Relaxed structures from a DFT study of the etch step (*O)3HfF + HCl(g) → (*O)2HfClF···*OH (HCl adding across the Hf-O back bond; Hf in place of the reacting Si atom) on α-cristobalite SiO2(101) with 4.9 single silanols per nm²

They can include metastable forms, forms that only their symmetry keeps from distorting, and reference structures, such as a clean host or a free molecule. Many lattices were held, and may come from another functional. Learned potentials proposed many of the starting structures, and made any amorphous part.

A slab (1 Cl, 1 F, 16 H, 1 Hf, 63 O and 31 Si atoms), relaxed in r2SCAN+rVV10 with the first 40 atoms held:
113
Lattice="12.8567 0 0 -2.0524 12.6918 0 0 0 22.5" pbc="T T F"
H 7.08 2.814 6
H 3.353 5.987 6
H -0.375 9.16 6
H 8.755 12.333 6
H 1.73 0.184 6.474
H 10.859 3.357 6.474
H 7.132 6.53 6.474
H 3.405 9.703 6.474
O 5.86 1.102 7.332
O 2.133 4.275 7.332
O 11.262 7.448 7.332
O 7.535 10.621 7.332
Si 6.589 2.542 7.355
Si 2.862 5.715 7.355
Si -0.866 8.888 7.355
Si 8.264 12.061 7.355
Si 2.254 0.295 7.843
O 9.267 0.518 7.774
Si 11.383 3.467 7.843
O 5.539 3.691 7.774
Si 7.656 6.64 7.843
O 1.812 6.864 7.774
Si 3.929 9.813 7.843
O 10.941 10.037 7.774
O 0 2.816 7.898
O 9.129 5.989 7.898
O 5.402 9.162 7.898
O 1.675 12.335 7.898
Si 5.232 0.017 8.345
O 2.383 1.84 8.29
Si 1.505 3.19 8.345
O 11.512 5.013 8.29
Si 10.634 6.363 8.345
O 7.785 8.186 8.29
Si 6.907 9.536 8.345
O 4.058 11.358 8.29
O 7.806 2.577 8.414
O 4.078 5.75 8.414
O 0.351 8.923 8.414
O 9.481 12.096 8.414
Si 9.108 1.719 8.856
O 10.408 2.678 8.862
Si 5.378 4.891 8.854
O 6.681 5.847 8.864
Si 1.651 8.066 8.854
O 2.955 9.02 8.867
Si 10.778 11.238 8.851
O -0.775 12.192 8.866
O 5.237 0.639 9.833
O 1.534 3.855 9.814
O 10.693 7.02 9.814
O 6.875 10.167 9.834
O 5.195 4.302 10.349
O 10.554 10.666 10.346
O 8.958 1.156 10.367
O 1.453 7.506 10.357
Si 4.448 0.429 11.222
O 0.095 2.211 11.249
O 9.111 5.461 11.204
Si 9.991 6.818 11.242
O 5.594 8.342 11.236
O 1.642 11.683 11.202
Si 0.868 3.635 11.259
Si 6.238 9.828 11.279
O 3.388 1.638 11.436
O 9.033 8.075 11.544
O -0.156 4.84 11.579
O 5.135 10.908 11.752
Si 9.463 1.478 11.879
Si 5.67 4.437 11.893
Si 1.933 7.721 11.891
Si 11.047 10.89 11.871
O 9.65 3.068 12.11
O 7.172 3.874 12.109
O 3.401 7.099 12.117
O -0.37 10.207 12.098
O 10.905 0.799 12.179
O -1.631 12.459 12.212
Si 8.698 4.356 12.319
O 2.038 9.289 12.277
O 5.492 0.511 12.449
Si 12.466 1.153 12.38
O 2.028 3.674 12.393
O 5.726 5.976 12.362
O 11.126 6.79 12.396
Si 4.959 7.393 12.4
O 7.422 9.956 12.382
Si 1.16 10.642 12.357
Si 3.289 2.691 12.671
Si -0.395 5.945 12.741
Si 8.759 9.126 12.739
O 4.64 3.572 12.797
O 0.872 6.944 12.84
O 8.415 0.851 12.921
O 9.976 10.188 12.867
Hf 4.943 12.223 13.151
O 8.921 5.001 13.802
O 5.139 8.112 13.843
O 1.31 11.366 13.809
O -0.132 1.785 13.859
O 2.907 1.897 14.045
H 3.227 0.988 14.135
H 0.797 1.774 14.147
H 9.829 4.954 14.135
O 8.442 8.356 14.136
O -0.75 5.214 14.153
H 6.036 8.16 14.197
H 8.796 7.467 14.261
H 2.148 11.259 14.287
H -0.305 4.383 14.356
H 7.899 11.978 14.438
F 3.978 11.565 14.717
Cl 6.917 11.509 15.127

A slab (1 Cl, 1 F, 16 H, 1 Hf, 63 O and 31 Si atoms), relaxed in r2SCAN+rVV10 with the first 40 atoms held:
113
Lattice="12.8567 0 0 -2.0524 12.6918 0 0 0 22.5" pbc="T T F"
H 7.08 2.814 6
H 3.353 5.987 6
H -0.375 9.16 6
H 8.755 12.333 6
H 1.73 0.184 6.474
H 10.859 3.357 6.474
H 7.132 6.53 6.474
H 3.405 9.703 6.474
O 5.86 1.102 7.332
O 2.133 4.275 7.332
O 11.262 7.448 7.332
O 7.535 10.621 7.332
Si 6.589 2.542 7.355
Si 2.862 5.715 7.355
Si -0.866 8.888 7.355
Si 8.264 12.061 7.355
Si 2.254 0.295 7.843
O 9.267 0.518 7.774
Si 11.383 3.467 7.843
O 5.539 3.691 7.774
Si 7.656 6.64 7.843
O 1.812 6.864 7.774
Si 3.929 9.813 7.843
O 10.941 10.037 7.774
O 0 2.816 7.898
O 9.129 5.989 7.898
O 5.402 9.162 7.898
O 1.675 12.335 7.898
Si 5.232 0.017 8.345
O 2.383 1.84 8.29
Si 1.505 3.19 8.345
O 11.512 5.013 8.29
Si 10.634 6.363 8.345
O 7.785 8.186 8.29
Si 6.907 9.536 8.345
O 4.058 11.358 8.29
O 7.806 2.577 8.414
O 4.078 5.75 8.414
O 0.351 8.923 8.414
O 9.481 12.096 8.414
Si 9.106 1.721 8.838
Si 10.773 11.236 8.847
O 10.409 2.674 8.869
Si 5.378 4.891 8.857
O 6.682 5.844 8.864
Si 1.651 8.065 8.857
O 2.955 9.02 8.866
O -0.774 12.186 8.867
O 5.269 0.622 9.847
O 1.551 3.868 9.807
O 10.689 7.019 9.815
O 6.911 10.161 9.836
O 8.933 1.137 10.345
O 10.49 10.67 10.33
O 5.206 4.292 10.351
O 1.46 7.497 10.357
O 0.198 2.162 11.225
O 9.154 5.431 11.211
O 1.723 11.653 11.227
Si 4.518 0.402 11.261
Si 0.918 3.612 11.261
Si 10.014 6.802 11.256
O 5.646 8.344 11.252
Si 6.3 9.826 11.293
O 3.45 1.606 11.472
O -0.144 4.776 11.606
O 9.042 8.036 11.595
Si 9.559 1.463 11.786
Si 11.064 10.844 11.831
O 5.218 10.927 11.755
Si 5.697 4.427 11.892
Si 1.959 7.697 11.89
O -0.352 10.136 11.9
O 10.983 0.784 12.063
O 9.674 3.031 12.104
O 7.2 3.851 12.092
O 3.44 7.094 12.084
O -1.572 12.403 12.202
Si 12.545 1.106 12.345
Si 8.723 4.331 12.319
O 2.032 9.257 12.302
Si 1.135 10.599 12.319
O 2.085 3.667 12.383
O 5.763 5.966 12.352
O 11.167 6.764 12.389
Si 4.994 7.385 12.399
O 7.473 9.955 12.409
O 5.55 0.488 12.511
Si 3.334 2.677 12.689
Si -0.364 5.909 12.748
O 4.681 3.564 12.812
O 0.92 6.883 12.836
Si 8.797 9.113 12.78
O 8.518 0.766 12.879
O 10.05 10.132 12.869
Hf 4.817 12.003 13.304
H 8.848 0.793 13.807
O -0.117 1.749 13.824
O 8.951 4.927 13.814
O 1.088 11.319 13.779
O 5.15 8.082 13.851
H 3.191 0.965 14.13
O 2.932 1.896 14.065
H 9.866 4.918 14.132
H 0.795 1.739 14.158
O -0.74 5.204 14.168
H 6.033 8.133 14.239
O 8.467 8.374 14.187
F 3.614 10.849 14.264
H 1.867 11.101 14.318
H -0.269 4.399 14.411
H 8.899 7.537 14.384
Cl 5.979 12.357 15.427

A slab (1 Cl, 1 F, 16 H, 1 Hf, 63 O and 31 Si atoms), relaxed in r2SCAN+rVV10 with the first 40 atoms held:
113
Lattice="12.8567 0 0 -2.0524 12.6918 0 0 0 22.5" pbc="T T F"
H 7.08 2.814 6
H 3.353 5.987 6
H -0.375 9.16 6
H 8.755 12.333 6
H 1.73 0.184 6.474
H 10.859 3.357 6.474
H 7.132 6.53 6.474
H 3.405 9.703 6.474
O 5.86 1.102 7.332
O 2.133 4.275 7.332
O 11.262 7.448 7.332
O 7.535 10.621 7.332
Si 6.589 2.542 7.355
Si 2.862 5.715 7.355
Si -0.866 8.888 7.355
Si 8.264 12.061 7.355
Si 2.254 0.295 7.843
O 9.267 0.518 7.774
Si 11.383 3.467 7.843
O 5.539 3.691 7.774
Si 7.656 6.64 7.843
O 1.812 6.864 7.774
Si 3.929 9.813 7.843
O 10.941 10.037 7.774
O 0 2.816 7.898
O 9.129 5.989 7.898
O 5.402 9.162 7.898
O 1.675 12.335 7.898
Si 5.232 0.017 8.345
O 2.383 1.84 8.29
Si 1.505 3.19 8.345
O 11.512 5.013 8.29
Si 10.634 6.363 8.345
O 7.785 8.186 8.29
Si 6.907 9.536 8.345
O 4.058 11.358 8.29
O 7.806 2.577 8.414
O 4.078 5.75 8.414
O 0.351 8.923 8.414
O 9.481 12.096 8.414
Si 9.108 1.719 8.855
O 10.41 2.676 8.863
Si 5.378 4.892 8.851
O 6.681 5.846 8.866
Si 1.649 8.064 8.851
O 2.954 9.019 8.869
Si 10.777 11.238 8.851
O -0.773 12.19 8.866
O 5.241 0.619 9.842
O 1.565 3.887 9.798
O 10.685 7.023 9.814
O 6.879 10.149 9.844
O 5.197 4.295 10.348
O 1.436 7.483 10.343
O 10.55 10.671 10.346
O 8.943 1.163 10.363
Si 4.445 0.413 11.228
O 0.273 2.149 11.217
O 9.155 5.41 11.192
Si 9.999 6.791 11.248
O 1.614 11.679 11.212
Si 0.938 3.622 11.252
O 5.582 8.364 11.281
Si 6.243 9.849 11.303
O 3.401 1.645 11.415
O -0.145 4.766 11.597
O 9.017 8.021 11.582
O 5.163 10.957 11.751
Si 9.545 1.431 11.851
Si 5.708 4.439 11.876
Si 1.933 7.67 11.873
Si 11.061 10.847 11.871
O 11.02 0.802 11.999
O 9.673 3.019 12.149
O 7.2 3.858 12.096
O 3.401 7.039 12.066
O -0.362 10.124 12.053
Si 12.557 1.118 12.332
Si 8.735 4.32 12.319
O 2.044 9.238 12.265
Si 1.161 10.588 12.319
O -1.562 12.402 12.252
O 2.113 3.717 12.373
O 5.74 5.971 12.355
O 11.149 6.75 12.385
Si 4.942 7.379 12.404
O 7.427 9.94 12.412
O 5.448 0.493 12.48
Si 3.33 2.69 12.654
Si -0.386 5.89 12.742
O 4.725 3.523 12.812
O 0.884 6.89 12.833
Si 8.759 9.099 12.766
O 8.591 0.713 12.92
O 10.001 10.135 12.861
Hf 4.983 12.286 13.162
O -0.112 1.805 13.801
O 8.928 4.991 13.793
O 1.379 11.333 13.761
O 5.022 8.044 13.875
O 2.958 1.911 14.038
H 3.34 1.031 14.162
H 0.792 1.763 14.151
H 5.835 2.541 14.19
H 9.825 4.94 14.156
O -0.734 5.161 14.157
H 8.737 7.417 14.25
H 5.886 8.264 14.243
O 8.47 8.341 14.172
H -0.383 4.272 14.292
H 1.451 10.773 14.539
F 4.876 11.341 14.82
Cl 6.422 1.807 15.087

A slab (1 Cl, 1 F, 16 H, 1 Hf, 63 O and 31 Si atoms), relaxed in r2SCAN+rVV10 with the first 40 atoms held:
113
Lattice="12.8567 0 0 -2.0524 12.6918 0 0 0 22.5" pbc="T T F"
H 7.08 2.814 6
H 3.353 5.987 6
H -0.375 9.16 6
H 8.755 12.333 6
H 1.73 0.184 6.474
H 10.859 3.357 6.474
H 7.132 6.53 6.474
H 3.405 9.703 6.474
O 5.86 1.102 7.332
O 2.133 4.275 7.332
O 11.262 7.448 7.332
O 7.535 10.621 7.332
Si 6.589 2.542 7.355
Si 2.862 5.715 7.355
Si -0.866 8.888 7.355
Si 8.264 12.061 7.355
Si 2.254 0.295 7.843
O 9.267 0.518 7.774
Si 11.383 3.467 7.843
O 5.539 3.691 7.774
Si 7.656 6.64 7.843
O 1.812 6.864 7.774
Si 3.929 9.813 7.843
O 10.941 10.037 7.774
O 0 2.816 7.898
O 9.129 5.989 7.898
O 5.402 9.162 7.898
O 1.675 12.335 7.898
Si 5.232 0.017 8.345
O 2.383 1.84 8.29
Si 1.505 3.19 8.345
O 11.512 5.013 8.29
Si 10.634 6.363 8.345
O 7.785 8.186 8.29
Si 6.907 9.536 8.345
O 4.058 11.358 8.29
O 7.806 2.577 8.414
O 4.078 5.75 8.414
O 0.351 8.923 8.414
O 9.481 12.096 8.414
Si 5.373 4.891 8.845
Si 1.652 8.066 8.848
Si 9.107 1.719 8.854
O 10.409 2.677 8.865
O 6.682 5.839 8.869
O 2.954 9.023 8.867
Si 10.778 11.239 8.851
O -0.773 12.191 8.865
O 5.258 0.628 9.837
O 1.562 3.891 9.797
O 10.689 6.984 9.833
O 6.886 10.152 9.843
O 5.142 4.286 10.33
O 1.462 7.484 10.342
O 10.56 10.671 10.348
O 8.935 1.159 10.361
Si 4.468 0.41 11.223
O 0.304 2.153 11.235
O 1.645 11.675 11.194
Si 0.96 3.629 11.263
O 9.191 5.401 11.29
Si 10.057 6.769 11.298
O 5.669 8.311 11.269
Si 6.279 9.815 11.305
O 3.412 1.627 11.419
O -0.118 4.767 11.632
O 9.085 8.011 11.625
Si 9.557 1.392 11.845
Si 5.71 4.393 11.835
O 5.166 10.883 11.776
O 11.043 0.781 11.943
O 7.194 3.767 11.944
Si 1.987 7.682 11.861
Si 11.095 10.849 11.866
O 3.457 7.049 12.042
O -0.328 10.121 12.032
O 9.655 2.971 12.202
O 2.098 9.253 12.245
O -1.528 12.406 12.245
Si 12.567 1.11 12.323
Si 8.695 4.263 12.317
O 5.776 5.913 12.347
Si 1.193 10.586 12.302
O 2.156 3.722 12.362
O 11.212 6.727 12.426
Si 5.005 7.339 12.391
O 7.471 9.934 12.403
O 5.481 0.487 12.47
Si 3.341 2.67 12.657
O 4.755 3.483 12.811
Si -0.299 5.895 12.793
O 0.944 6.927 12.833
Si 8.805 9.108 12.78
O 8.632 0.63 12.91
O 10.044 10.146 12.872
Hf 4.996 12.247 13.151
O 1.402 11.337 13.744
O -0.177 1.779 13.805
O 8.77 4.936 13.8
O 5.11 8.004 13.862
O 2.97 1.894 14.04
H 3.298 0.989 14.136
H 5.809 2.616 14.088
H 0.716 1.807 14.18
O -0.42 5.206 14.249
H 5.986 8.178 14.226
O 8.486 8.383 14.2
H -0.652 4.272 14.278
H 8.922 7.542 14.378
H 1.473 10.779 14.525
H 8.56 4.375 14.552
F 4.831 11.407 14.858
Cl 6.56 2.018 14.977

A slab (1 Cl, 1 F, 16 H, 1 Hf, 63 O and 31 Si atoms), relaxed in r2SCAN+rVV10 with the first 40 atoms held:
113
Lattice="12.8567 0 0 -2.0524 12.6918 0 0 0 22.5" pbc="T T F"
H 7.08 2.814 6
H 3.353 5.987 6
H -0.375 9.16 6
H 8.755 12.333 6
H 1.73 0.184 6.474
H 10.859 3.357 6.474
H 7.132 6.53 6.474
H 3.405 9.703 6.474
O 5.86 1.102 7.332
O 2.133 4.275 7.332
O 11.262 7.448 7.332
O 7.535 10.621 7.332
Si 6.589 2.542 7.355
Si 2.862 5.715 7.355
Si -0.866 8.888 7.355
Si 8.264 12.061 7.355
Si 2.254 0.295 7.843
O 9.267 0.518 7.774
Si 11.383 3.467 7.843
O 5.539 3.691 7.774
Si 7.656 6.64 7.843
O 1.812 6.864 7.774
Si 3.929 9.813 7.843
O 10.941 10.037 7.774
O 0 2.816 7.898
O 9.129 5.989 7.898
O 5.402 9.162 7.898
O 1.675 12.335 7.898
Si 5.232 0.017 8.345
O 2.383 1.84 8.29
Si 1.505 3.19 8.345
O 11.512 5.013 8.29
Si 10.634 6.363 8.345
O 7.785 8.186 8.29
Si 6.907 9.536 8.345
O 4.058 11.358 8.29
O 7.806 2.577 8.414
O 4.078 5.75 8.414
O 0.351 8.923 8.414
O 9.481 12.096 8.414
Si 5.375 4.892 8.849
Si 1.65 8.065 8.846
Si 10.779 11.239 8.847
Si 9.107 1.719 8.856
O 10.409 2.676 8.864
O 6.682 5.842 8.867
O 2.954 9.02 8.868
O -0.774 12.192 8.865
O 5.252 0.634 9.834
O 1.539 3.885 9.802
O 10.695 7.003 9.823
O 6.899 10.135 9.853
O 5.164 4.301 10.343
O 1.441 7.476 10.333
O 10.572 10.654 10.338
O 8.936 1.16 10.363
Si 4.466 0.418 11.222
O 9.181 5.404 11.247
O 1.639 11.683 11.19
O 0.292 2.179 11.293
Si 0.955 3.65 11.284
Si 10.042 6.775 11.273
O 5.631 8.319 11.275
Si 6.276 9.809 11.312
O 3.418 1.639 11.426
O 9.057 8.014 11.592
O -0.113 4.799 11.656
Si 9.565 1.397 11.845
Si 1.981 7.674 11.844
Si -1.736 10.852 11.846
O 5.197 10.908 11.777
O 11.042 0.761 11.936
Si 5.724 4.404 11.855
O 7.213 3.796 11.982
O 3.437 7.002 12.004
O -0.309 10.116 12.033
O 9.68 2.981 12.18
O 2.127 9.247 12.208
O -1.512 12.407 12.209
Si 12.56 1.097 12.345
Si 8.729 4.272 12.316
Si 1.218 10.577 12.293
O 2.17 3.748 12.359
O 5.782 5.931 12.37
O 11.188 6.75 12.409
Si 4.967 7.335 12.384
O 7.45 9.865 12.442
O 5.485 0.479 12.462
Si 3.349 2.69 12.661
O 4.765 3.493 12.817
Si -0.318 5.938 12.801
O 0.936 6.956 12.84
Si 8.834 9.104 12.763
O 8.632 0.655 12.918
O 10.062 10.151 12.854
Hf 5.002 12.261 13.163
O 1.44 11.296 13.747
O 8.903 4.833 13.832
O -0.221 1.679 13.855
O 4.988 8.004 13.857
O 2.968 1.924 14.045
H 8.594 5.725 14.026
H 3.31 1.027 14.161
H 0.663 1.837 14.214
H 5.836 2.499 14.172
H 5.812 8.326 14.235
O 8.644 8.332 14.191
O -0.444 5.313 14.285
H 11.699 4.685 14.44
H 1.635 10.725 14.495
H 9.355 8.41 14.832
F 4.874 11.302 14.817
Cl 6.446 1.781 15.07

A slab (1 Cl, 1 F, 16 H, 1 Hf, 63 O and 31 Si atoms), relaxed in r2SCAN+rVV10 with the first 40 atoms held:
113
Lattice="12.8567 0 0 -2.0524 12.6918 0 0 0 22.5" pbc="T T F"
H 7.08 2.814 6
H 3.353 5.987 6
H -0.375 9.16 6
H 8.755 12.333 6
H 1.73 0.184 6.474
H 10.859 3.357 6.474
H 7.132 6.53 6.474
H 3.405 9.703 6.474
O 5.86 1.102 7.332
O 2.133 4.275 7.332
O 11.262 7.448 7.332
O 7.535 10.621 7.332
Si 6.589 2.542 7.355
Si 2.862 5.715 7.355
Si -0.866 8.888 7.355
Si 8.264 12.061 7.355
Si 2.254 0.295 7.843
O 9.267 0.518 7.774
Si 11.383 3.467 7.843
O 5.539 3.691 7.774
Si 7.656 6.64 7.843
O 1.812 6.864 7.774
Si 3.929 9.813 7.843
O 10.941 10.037 7.774
O 0 2.816 7.898
O 9.129 5.989 7.898
O 5.402 9.162 7.898
O 1.675 12.335 7.898
Si 5.232 0.017 8.345
O 2.383 1.84 8.29
Si 1.505 3.19 8.345
O 11.512 5.013 8.29
Si 10.634 6.363 8.345
O 7.785 8.186 8.29
Si 6.907 9.536 8.345
O 4.058 11.358 8.29
O 7.806 2.577 8.414
O 4.078 5.75 8.414
O 0.351 8.923 8.414
O 9.481 12.096 8.414
Si 9.108 1.719 8.857
O 10.408 2.678 8.862
Si 5.378 4.891 8.854
O 6.68 5.847 8.863
Si 1.651 8.066 8.854
O 2.956 9.02 8.867
Si 10.778 11.238 8.851
O -0.774 12.191 8.866
O 5.237 0.639 9.833
O 1.535 3.857 9.813
O 10.693 7.02 9.814
O 6.877 10.166 9.834
O 5.193 4.301 10.348
O 10.553 10.669 10.347
O 8.957 1.157 10.369
O 1.453 7.506 10.357
Si 4.448 0.427 11.222
O 0.1 2.205 11.241
O 9.112 5.457 11.199
Si 9.99 6.814 11.241
O 5.592 8.342 11.234
O 1.642 11.682 11.201
Si 0.868 3.632 11.257
Si 6.239 9.827 11.278
O 3.389 1.637 11.436
O 9.029 8.069 11.545
O -0.16 4.833 11.577
O 5.137 10.908 11.747
Si 9.462 1.477 11.882
Si 5.668 4.436 11.892
Si 1.931 7.72 11.893
Si 11.046 10.889 11.873
O 9.646 3.066 12.117
O 7.169 3.873 12.107
O 3.399 7.1 12.119
O -0.37 10.206 12.097
O 10.907 0.802 12.178
O -1.633 12.456 12.221
Si 8.695 4.356 12.318
O 2.036 9.287 12.28
O 5.495 0.509 12.448
Si 12.468 1.154 12.377
O 2.027 3.673 12.391
O 5.725 5.976 12.361
O 11.125 6.786 12.395
Si 4.958 7.393 12.399
O 7.421 9.953 12.384
Si 1.16 10.642 12.358
Si 3.287 2.691 12.67
Si -0.396 5.938 12.74
Si 8.758 9.121 12.74
O 4.637 3.573 12.797
O 0.87 6.939 12.839
O 8.419 0.843 12.926
O 9.976 10.181 12.867
Hf 4.942 12.217 13.152
O 8.915 5.012 13.797
O 5.144 8.112 13.842
O 1.31 11.371 13.806
O -0.127 1.799 13.851
O 2.903 1.896 14.043
H 3.223 0.987 14.134
H 0.801 1.783 14.14
H 9.821 4.959 14.136
O 8.443 8.35 14.137
O -0.749 5.204 14.151
H 8.778 7.452 14.247
H 6.043 8.16 14.192
H -0.325 4.359 14.337
H 2.146 11.262 14.289
H 7.871 12.014 14.471
F 3.97 11.549 14.709
Cl 6.898 11.504 15.144

A slab (1 Cl, 1 F, 16 H, 1 Hf, 63 O and 31 Si atoms), relaxed in r2SCAN+rVV10 with the first 40 atoms held:
113
Lattice="12.8567 0 0 -2.0524 12.6918 0 0 0 22.5" pbc="T T F"
H 7.08 2.814 6
H 3.353 5.987 6
H -0.375 9.16 6
H 8.755 12.333 6
H 1.73 0.184 6.474
H 10.859 3.357 6.474
H 7.132 6.53 6.474
H 3.405 9.703 6.474
O 5.86 1.102 7.332
O 2.133 4.275 7.332
O 11.262 7.448 7.332
O 7.535 10.621 7.332
Si 6.589 2.542 7.355
Si 2.862 5.715 7.355
Si -0.866 8.888 7.355
Si 8.264 12.061 7.355
Si 2.254 0.295 7.843
O 9.267 0.518 7.774
Si 11.383 3.467 7.843
O 5.539 3.691 7.774
Si 7.656 6.64 7.843
O 1.812 6.864 7.774
Si 3.929 9.813 7.843
O 10.941 10.037 7.774
O 0 2.816 7.898
O 9.129 5.989 7.898
O 5.402 9.162 7.898
O 1.675 12.335 7.898
Si 5.232 0.017 8.345
O 2.383 1.84 8.29
Si 1.505 3.19 8.345
O 11.512 5.013 8.29
Si 10.634 6.363 8.345
O 7.785 8.186 8.29
Si 6.907 9.536 8.345
O 4.058 11.358 8.29
O 7.806 2.577 8.414
O 4.078 5.75 8.414
O 0.351 8.923 8.414
O 9.481 12.096 8.414
Si 5.378 4.889 8.845
Si 9.107 1.718 8.858
O 10.409 2.673 8.863
O 6.673 5.855 8.863
Si 1.649 8.063 8.852
O 2.951 9.027 8.867
Si 10.78 11.237 8.85
O -0.772 12.19 8.863
O 1.569 3.892 9.793
O 10.65 7.041 9.81
O 6.876 10.163 9.843
O 5.261 0.598 9.853
O 5.206 4.239 10.309
O 1.466 7.475 10.342
O 10.567 10.662 10.341
O 8.937 1.121 10.358
H 5.104 11.779 10.895
O 0.223 2.198 11.199
Si 0.923 3.653 11.246
O 9.137 5.484 11.247
Si 4.468 0.453 11.262
Si 9.993 6.853 11.272
Si 6.303 9.939 11.333
O 1.641 11.721 11.254
O 5.444 8.582 11.412
O 3.467 1.702 11.487
O -0.136 4.826 11.572
O 9.03 8.102 11.62
O 5.322 11.248 11.677
Si 9.564 1.459 11.833
Si 5.742 4.464 11.82
Si 1.965 7.676 11.871
Si -1.75 10.88 11.853
O 11.023 0.793 11.994
O 9.71 3.057 12.015
O 7.216 3.844 12.037
O -0.324 10.144 12.042
O 5.838 6.045 12.112
O 3.43 7.039 12.092
O 2.092 9.254 12.226
O -1.515 12.446 12.174
Si 12.563 1.134 12.308
Si 8.74 4.321 12.307
Si 1.198 10.598 12.336
O 5.551 0.491 12.442
O 2.077 3.724 12.38
O 11.176 6.813 12.372
Si 4.981 7.374 12.409
O 7.456 10.003 12.44
Si 3.365 2.797 12.695
Si -0.374 5.936 12.734
O 4.705 3.694 12.794
O 0.907 6.926 12.836
Si 8.812 9.181 12.819
O 10.045 10.22 12.87
O 8.612 0.825 12.958
Hf 4.954 12.662 13.582
O -0.097 1.783 13.789
O 8.879 4.85 13.828
O 1.421 11.29 13.793
O 5.312 7.732 13.947
O 3.018 2.084 14.114
O -0.725 5.207 14.143
H 0.795 1.718 14.16
H 9.767 5.021 14.17
H -0.341 4.34 14.314
O 8.685 8.501 14.272
H 5.086 8.612 14.285
H 7.913 7.953 14.449
H 3.711 1.578 14.551
H 1.44 10.72 14.566
Cl 4.935 10.651 14.881
F 6.51 1.103 15.023

A slab (1 Cl, 1 F, 16 H, 1 Hf, 63 O and 31 Si atoms), relaxed in r2SCAN+rVV10 with the first 40 atoms held:
113
Lattice="12.8567 0 0 -2.0524 12.6918 0 0 0 22.5" pbc="T T F"
H 7.08 2.814 6
H 3.353 5.987 6
H -0.375 9.16 6
H 8.755 12.333 6
H 1.73 0.184 6.474
H 10.859 3.357 6.474
H 7.132 6.53 6.474
H 3.405 9.703 6.474
O 5.86 1.102 7.332
O 2.133 4.275 7.332
O 11.262 7.448 7.332
O 7.535 10.621 7.332
Si 6.589 2.542 7.355
Si 2.862 5.715 7.355
Si -0.866 8.888 7.355
Si 8.264 12.061 7.355
Si 2.254 0.295 7.843
O 9.267 0.518 7.774
Si 11.383 3.467 7.843
O 5.539 3.691 7.774
Si 7.656 6.64 7.843
O 1.812 6.864 7.774
Si 3.929 9.813 7.843
O 10.941 10.037 7.774
O 0 2.816 7.898
O 9.129 5.989 7.898
O 5.402 9.162 7.898
O 1.675 12.335 7.898
Si 5.232 0.017 8.345
O 2.383 1.84 8.29
Si 1.505 3.19 8.345
O 11.512 5.013 8.29
Si 10.634 6.363 8.345
O 7.785 8.186 8.29
Si 6.907 9.536 8.345
O 4.058 11.358 8.29
O 7.806 2.577 8.414
O 4.078 5.75 8.414
O 0.351 8.923 8.414
O 9.481 12.096 8.414
Si 5.378 4.889 8.845
Si 9.107 1.718 8.859
O 10.409 2.672 8.863
O 6.673 5.856 8.863
Si 1.649 8.063 8.852
O 2.951 9.028 8.867
Si 10.779 11.237 8.85
O -0.772 12.19 8.863
O 1.57 3.891 9.794
O 10.651 7.042 9.81
O 6.876 10.165 9.841
O 5.261 0.6 9.852
O 5.206 4.241 10.309
O 1.466 7.474 10.342
O 10.563 10.662 10.341
O 8.939 1.121 10.359
H 5.094 11.773 10.899
O 0.227 2.195 11.201
Si 0.927 3.65 11.248
O 9.142 5.484 11.248
Si 4.471 0.451 11.263
Si 9.999 6.852 11.274
Si 6.309 9.942 11.334
O 1.647 11.718 11.252
O 5.454 8.582 11.417
O 3.47 1.699 11.491
O -0.131 4.822 11.575
O 9.035 8.1 11.624
O 5.325 11.247 11.68
Si 9.567 1.46 11.834
Si 5.746 4.464 11.82
Si 1.97 7.675 11.869
Si -1.747 10.877 11.852
O 11.025 0.793 11.997
O 9.715 3.058 12.013
O 7.22 3.843 12.033
O -0.32 10.14 12.031
O 5.843 6.044 12.115
O 3.435 7.038 12.085
O 2.096 9.252 12.224
O -1.513 12.442 12.175
Si 12.566 1.132 12.31
Si 8.744 4.32 12.307
Si 1.2 10.595 12.331
O 5.556 0.484 12.44
O 2.082 3.721 12.381
O 11.183 6.811 12.373
Si 4.985 7.373 12.409
O 7.468 10.012 12.433
Si 3.371 2.796 12.698
Si -0.368 5.934 12.736
O 4.711 3.693 12.794
O 0.913 6.923 12.837
Si 8.816 9.182 12.819
O 10.055 10.215 12.876
O 8.613 0.832 12.963
Hf 4.959 12.662 13.585
O -0.092 1.779 13.791
O 8.879 4.849 13.828
O 1.416 11.289 13.788
O 5.307 7.73 13.949
O 3.031 2.084 14.119
O -0.716 5.205 14.146
H 0.8 1.714 14.162
H 9.764 5.027 14.172
H -0.342 4.332 14.312
O 8.675 8.506 14.273
H 5.088 8.613 14.284
H 7.895 7.966 14.446
H 3.734 1.601 14.565
H 1.357 10.731 14.568
Cl 5 10.654 14.886
F 6.485 1.098 15.022
